Relaxed surfaces of Y2Sc4SiS5 (C2/m)

Miller indices refer to the conventional cell with roughly a = 6.5 Å, b = 11.3 Å, c = 6.5 Å, beta = 110.1°. A slab's termination, or an adsorbate's site, needn't be the most stable one. Unless it was free, the lattice is the bulk crystal's, which may come from another functional.

A (10-1) slab (20 S, 16 Sc, 4 Si and 8 Y atoms), relaxed in PBEsol:
48
Lattice="7.4709 0 0 0 11.2659 0 0 0 23.347" pbc="T T F"
Si 0.005 5.633 7.439
S 3.748 1.983 7.578
S 7.455 1.973 7.618
S 3.731 5.633 7.583
S 3.748 9.283 7.578
S 7.455 9.293 7.618
Y 1.859 0 7.691
Y 5.607 0 7.81
Sc 1.855 3.812 7.914
Sc 5.614 3.824 7.903
Sc 5.614 7.442 7.903
Sc 1.855 7.454 7.914
Si 1.869 0 10.308
Sc 0.005 1.842 10.344
Y 0.005 5.633 10.331
Y 3.728 5.633 10.335
Sc 0.005 9.424 10.344
S 5.603 0 10.37
Sc 3.732 1.84 10.355
S 1.868 3.662 10.401
S 5.602 3.655 10.388
S 1.868 7.604 10.401
S 5.602 7.611 10.388
Sc 3.732 9.426 10.355
S 3.736 1.971 12.946
S 3.736 9.295 12.946
Y 1.876 0 13.012
Y 5.599 0 13.016
S 0.003 1.978 12.959
Sc 1.873 3.793 12.992
Sc 5.6 3.791 13.003
S 0.001 5.633 12.977
Si 3.735 5.633 13.039
Sc 1.873 7.473 12.992
Sc 5.6 7.475 13.003
S 0.003 9.288 12.959
Sc 3.749 1.821 15.433
Sc 7.461 1.809 15.444
Sc 3.749 9.445 15.433
Sc 7.461 9.457 15.444
Y 7.469 5.633 15.537
S 5.62 3.66 15.729
Y 3.745 5.633 15.656
S 5.62 7.606 15.729
S 1.874 0 15.764
S 1.856 3.65 15.768
S 1.856 7.616 15.768
Si 5.6 0 15.908

A (131) slab (20 S, 16 Sc, 4 Si and 8 Y atoms), relaxed in PBEsol:
48
Lattice="8.3827 0 0 3.4101 10.1368 0 0 0 23.4" pbc="T T F"
Si 2.993 4.641 7.486
S 4.731 1.22 7.581
S 6.441 6.312 7.586
S 4.673 9.712 7.611
S 7.927 2.944 7.679
S 9.664 8.065 7.71
Y 2.135 2.097 7.847
Sc 7.159 0.414 7.946
Sc 5.462 3.809 7.918
Sc 8.908 5.467 7.899
Y 3.851 7.179 7.882
Sc 7.211 8.858 7.926
Sc 3.006 4.625 10.31
S 8.93 5.457 10.339
S 7.228 0.394 10.358
Y 4.643 1.282 10.383
S 2.053 2.134 10.445
Sc 7.978 2.958 10.364
S 5.493 3.797 10.392
Y 6.338 6.311 10.394
Sc 9.673 8.032 10.414
Si 7.19 8.865 10.43
Sc 4.71 9.704 10.393
S 3.751 7.195 10.496
S 3.048 4.623 12.904
Y 7.129 0.399 13.017
S 4.544 1.287 13.042
Sc 2.09 2.114 13.007
Si 7.992 2.953 12.97
Sc 5.509 3.786 12.986
Y 8.844 5.507 13.006
S 9.689 8.021 13.008
Sc 7.205 8.86 13.036
S 4.747 9.684 12.955
S 6.252 6.361 13.061
Sc 3.793 7.193 13.09
Sc 4.613 1.267 15.454
Sc 7.972 2.96 15.474
Y 2.949 4.639 15.518
Sc 6.274 6.351 15.501
Sc 9.72 8.009 15.482
Y 4.665 9.721 15.553
S 5.518 3.753 15.69
S 7.256 8.874 15.721
S 7.041 0.461 15.819
S 2.126 2.106 15.788
S 8.741 5.506 15.814
Si 3.807 7.177 15.914
